Relaxed structures: P4/mbm Hf3Si2(110) on Fm-3m Cu(110)

1 cell of Hf3Si2(110) on 4 of Cu(110), with [001] along [001]; the film is strained by +2.2% and −2.1% in the plane and +0.3% along its normal. The learned potential PET-MAD placed the film on the substrate, for up to three pairs of terminations. DFT then relaxed up to 6 Å on each side of the interface, with the rest of the substrate held and the rest of the film rigid, and the same atoms of each slab alone.

The interface (40 Cu, 18 Hf and 12 Si atoms), relaxed in r2SCAN+rVV10:
70
Lattice="0 3.5694 0 -10.0957 0 0 0 0 40.32" pbc="T T F"
Cu -8.83 1.783 7.324
Cu -6.306 1.783 7.324
Cu -3.782 1.783 7.324
Cu -1.258 1.783 7.324
Cu -10.092 3.568 8.459
Cu -7.568 3.568 8.459
Cu -5.044 3.568 8.459
Cu -2.52 3.568 8.459
Cu -8.829 1.785 9.756
Cu -6.305 1.785 9.756
Cu -3.781 1.785 9.756
Cu -1.257 1.785 9.756
Cu -10.094 0 10.991
Cu -7.57 0 10.991
Cu -5.046 0 10.991
Cu -2.523 0 10.991
Cu -8.834 1.785 12.229
Cu -6.31 1.785 12.229
Cu -3.786 1.785 12.229
Cu -1.262 1.785 12.229
Cu -7.567 0 13.497
Cu -5.044 0 13.49
Cu -2.528 0 13.49
Cu -0.006 0 13.497
Cu -8.834 1.785 14.741
Cu -6.313 1.785 14.752
Cu -3.786 1.785 14.766
Cu -1.26 1.785 14.752
Cu -7.571 0.001 16.023
Cu -5.031 0.001 15.971
Cu -2.541 0.001 15.971
Cu -0.001 0.001 16.023
Cu -8.834 1.787 17.252
Cu -6.379 1.785 17.273
Cu -1.192 1.785 17.273
Cu -3.785 1.785 17.449
Cu -5.253 3.568 18.351
Cu -2.317 3.569 18.351
Cu -7.569 0.004 18.709
Cu -0.001 0.004 18.708
Si -8.833 1.79 19.582
Hf -3.785 0.01 20.283
Hf -6.266 1.791 20.615
Hf -1.304 1.792 20.614
Hf -8.833 0.006 21.521
Si -3.785 1.794 22.108
Hf -5.549 0.008 23.214
Hf -2.021 0.008 23.215
Si -10.094 1.792 23.176
Si -7.572 1.792 23.176
Si -3.785 1.793 24.482
Hf -8.833 0.007 24.911
Hf -6.309 1.794 25.687
Hf -1.262 1.791 25.688
Hf -3.786 0.008 26.454
Si -8.833 1.792 26.94
Hf -7.083 0.001 28.163
Hf -0.487 0.013 28.163
Si -5.03 1.789 28.165
Si -2.542 1.801 28.163
Si -8.833 1.794 29.39
Hf -3.786 0.008 29.887
Hf -6.303 1.79 30.617
Hf -1.272 1.792 30.616
Hf -8.837 0.008 31.441
Si -3.786 1.79 31.979
Hf -5.612 0.007 32.958
Hf -1.965 0.009 32.957
Si -10.087 1.792 33.098
Si -7.584 1.792 33.095

The strained slab of P4/mbm Hf3Si2(110) alone (18 Hf and 12 Si atoms), relaxed in r2SCAN+rVV10:
30
Lattice="0 3.5694 0 -10.0957 0 0 0 0 26.88" pbc="T T F"
Si -8.833 1.796 6.632
Hf -3.786 0.011 7.111
Hf -6.318 1.796 7.813
Hf -1.253 1.796 7.813
Hf -8.833 0.011 8.643
Si -3.785 1.796 9.063
Hf -5.53 0.012 10.292
Hf -2.041 0.011 10.292
Si -7.566 1.796 10.308
Si -0.005 1.796 10.309
Si -3.785 1.796 11.53
Hf -8.833 0.011 12.025
Hf -6.309 1.797 12.784
Hf -1.262 1.794 12.785
Hf -3.786 0.012 13.551
Si -8.833 1.796 14.038
Hf -7.083 0.005 15.26
Hf -0.487 0.016 15.26
Si -5.03 1.792 15.262
Si -2.542 1.804 15.26
Si -8.833 1.797 16.487
Hf -3.786 0.012 16.984
Hf -6.303 1.794 17.714
Hf -1.272 1.796 17.714
Hf -8.838 0.011 18.538
Si -3.786 1.794 19.076
Hf -5.612 0.01 20.055
Hf -1.966 0.013 20.055
Si -10.087 1.795 20.195
Si -7.584 1.796 20.193

The interface (40 Cu, 18 Hf and 12 Si atoms), relaxed in r2SCAN+rVV10:
70
Lattice="0 3.5694 0 -10.0957 0 0 0 0 40.32" pbc="T T F"
Cu -8.83 1.783 6.871
Cu -6.306 1.783 6.871
Cu -3.782 1.783 6.871
Cu -1.258 1.783 6.871
Cu -10.092 3.568 8.007
Cu -7.568 3.568 8.007
Cu -5.044 3.568 8.007
Cu -2.52 3.568 8.007
Cu -8.829 1.785 9.304
Cu -6.305 1.785 9.304
Cu -3.781 1.785 9.304
Cu -1.257 1.785 9.304
Cu -10.094 0 10.539
Cu -7.57 0 10.539
Cu -5.046 0 10.539
Cu -2.523 0 10.539
Cu -8.834 1.785 11.777
Cu -6.31 1.785 11.777
Cu -3.786 1.785 11.777
Cu -1.262 1.785 11.777
Cu -7.572 0 13.024
Cu -5.05 0 13.024
Cu -2.521 0 13.052
Cu -0.005 0 13.052
Cu -8.843 1.784 14.274
Cu -6.312 1.784 14.292
Cu -3.781 1.784 14.274
Cu -1.264 1.784 14.332
Cu -7.549 3.569 15.485
Cu -5.076 3.569 15.486
Cu -2.511 3.569 15.586
Cu -0.018 3.569 15.586
Cu -8.937 1.784 16.749
Cu -3.688 1.784 16.749
Cu -1.265 1.783 16.929
Cu -6.312 1.784 17.048
Cu -7.908 0 17.817
Cu -4.716 3.569 17.818
Cu -2.431 3.567 18.239
Cu -0.098 3.567 18.239
Hf -6.312 3.562 19.628
Hf -8.85 1.78 19.937
Hf -3.775 1.78 19.937
Hf -1.265 3.564 20.764
Si -6.312 1.778 21.44
Si -2.516 1.778 22.455
Si -0.013 1.779 22.454
Hf -8.083 3.563 22.553
Hf -4.542 3.563 22.554
Si -6.313 1.779 23.804
Hf -1.265 3.563 24.199
Hf -8.836 1.78 24.999
Hf -3.789 1.777 25
Hf -6.313 3.564 25.766
Si -1.264 1.778 26.253
Si -7.557 1.775 27.477
Si -5.069 1.787 27.475
Hf -9.61 3.557 27.475
Hf -3.015 3.568 27.475
Si -1.265 1.779 28.685
Hf -6.314 3.564 29.183
Hf -8.835 1.775 29.932
Hf -3.794 1.777 29.934
Hf -1.267 3.562 30.715
Si -6.315 1.78 31.176
Si -2.492 1.777 32.378
Si -0.038 1.777 32.375
Hf -8.071 3.562 32.422
Hf -4.56 3.562 32.42
Si -6.314 1.778 33.53

The strained slab of P4/mbm Hf3Si2(110) alone (18 Hf and 12 Si atoms), relaxed in r2SCAN+rVV10:
30
Lattice="0 3.5694 0 -10.0957 0 0 0 0 28" pbc="T T F"
Hf -6.315 3.561 6.918
Hf -8.797 1.776 7.596
Hf -3.83 1.776 7.596
Hf -1.266 3.56 8.352
Si -6.314 1.776 8.85
Si -2.524 1.776 10.016
Si -0.008 1.776 10.015
Hf -8.061 3.561 10.042
Hf -4.567 3.56 10.043
Si -6.314 1.776 11.28
Hf -1.266 3.56 11.74
Hf -8.838 1.777 12.52
Hf -3.79 1.774 12.521
Hf -6.314 3.561 13.288
Si -1.266 1.776 13.774
Si -7.559 1.772 14.999
Si -5.071 1.784 14.996
Hf -9.612 3.554 14.997
Hf -3.016 3.565 14.997
Si -1.266 1.776 16.206
Hf -6.315 3.561 16.705
Hf -8.836 1.772 17.453
Hf -3.795 1.775 17.455
Hf -1.269 3.559 18.236
Si -6.316 1.777 18.698
Si -2.493 1.774 19.899
Si -0.04 1.774 19.897
Hf -8.072 3.559 19.944
Hf -4.561 3.559 19.942
Si -6.315 1.776 21.051

The interface (40 Cu, 18 Hf and 12 Si atoms), relaxed in r2SCAN+rVV10:
70
Lattice="0 3.5694 0 -10.0957 0 0 0 0 40.32" pbc="T T F"
Cu -8.83 1.783 7.065
Cu -6.306 1.783 7.065
Cu -3.782 1.783 7.065
Cu -1.258 1.783 7.065
Cu -10.092 3.568 8.2
Cu -7.568 3.568 8.2
Cu -5.044 3.568 8.2
Cu -2.52 3.568 8.2
Cu -8.829 1.785 9.498
Cu -6.305 1.785 9.498
Cu -3.781 1.785 9.498
Cu -1.257 1.785 9.498
Cu -10.094 0 10.733
Cu -7.57 0 10.733
Cu -5.046 0 10.733
Cu -2.523 0 10.733
Cu -8.834 1.785 11.971
Cu -6.31 1.785 11.971
Cu -3.786 1.785 11.971
Cu -1.262 1.785 11.971
Cu -7.596 0 13.191
Cu -5.025 0 13.191
Cu -2.503 0 13.288
Cu -0.023 0 13.288
Cu -6.311 1.785 14.375
Cu -8.877 1.785 14.511
Cu -3.746 1.785 14.51
Cu -1.264 1.785 14.594
Cu -7.613 0 15.62
Cu -5.011 0 15.62
Cu -2.514 0 15.904
Cu -0.015 0 15.906
Cu -6.314 1.785 16.756
Cu -8.883 1.785 17.12
Cu -3.745 1.785 17.119
Cu -1.265 1.785 17.214
Cu -7.514 0 18.005
Cu -5.112 0 18.006
Cu -10.074 0 18.532
Cu -2.551 0 18.528
Si -6.31 1.785 19.188
Si -2.511 1.785 20.213
Si -0.009 1.785 20.216
Hf -8.076 0 20.512
Hf -4.541 0.001 20.51
Si -6.308 1.785 21.598
Hf -1.26 0 21.945
Hf -8.851 1.784 22.814
Hf -3.765 1.786 22.813
Hf -6.308 0.001 23.583
Si -1.26 1.785 24.014
Hf -3.01 0.005 25.271
Si -7.552 1.781 25.273
Si -5.064 1.793 25.271
Hf -9.605 3.563 25.271
Si -1.26 1.785 26.495
Hf -6.307 0 26.983
Hf -8.832 1.783 27.749
Hf -3.783 1.786 27.748
Hf -1.26 0.001 28.52
Si -6.306 1.785 28.98
Hf -4.559 0 30.207
Si -2.519 1.787 30.225
Si 0 1.785 30.223
Hf -8.054 3.569 30.207
Si -6.306 1.784 31.398
Hf -1.259 3.568 31.871
Hf -8.796 1.783 32.678
Hf -3.817 1.784 32.68
Hf -6.314 0 33.321

The strained slab of P4/mbm Hf3Si2(110) alone (18 Hf and 12 Si atoms), relaxed in r2SCAN+rVV10:
30
Lattice="0 3.5694 0 -10.0957 0 0 0 0 28" pbc="T T F"
Si -6.305 1.786 6.938
Hf -8.089 0.001 8.032
Hf -4.521 0.001 8.032
Si -2.481 1.786 8.038
Si -0.033 1.785 8.038
Si -6.305 1.786 9.286
Hf -1.257 0.001 9.726
Hf -8.832 1.784 10.547
Hf -3.777 1.787 10.547
Hf -6.305 0.001 11.287
Si -1.257 1.785 11.771
Hf -3.007 0.005 13.001
Si -7.549 1.781 13.003
Si -5.061 1.794 13.001
Hf -9.603 3.563 13.001
Si -1.258 1.786 14.225
Hf -6.304 0 14.713
Hf -8.829 1.783 15.48
Hf -3.78 1.786 15.479
Hf -1.257 0.002 16.25
Si -6.303 1.785 16.71
Hf -4.556 0 17.938
Hf -8.051 3.569 17.938
Si -10.093 1.785 17.953
Si -2.516 1.787 17.955
Si -6.303 1.784 19.128
Hf -1.256 3.568 19.601
Hf -8.793 1.783 20.408
Hf -3.814 1.785 20.41
Hf -6.311 0.001 21.052
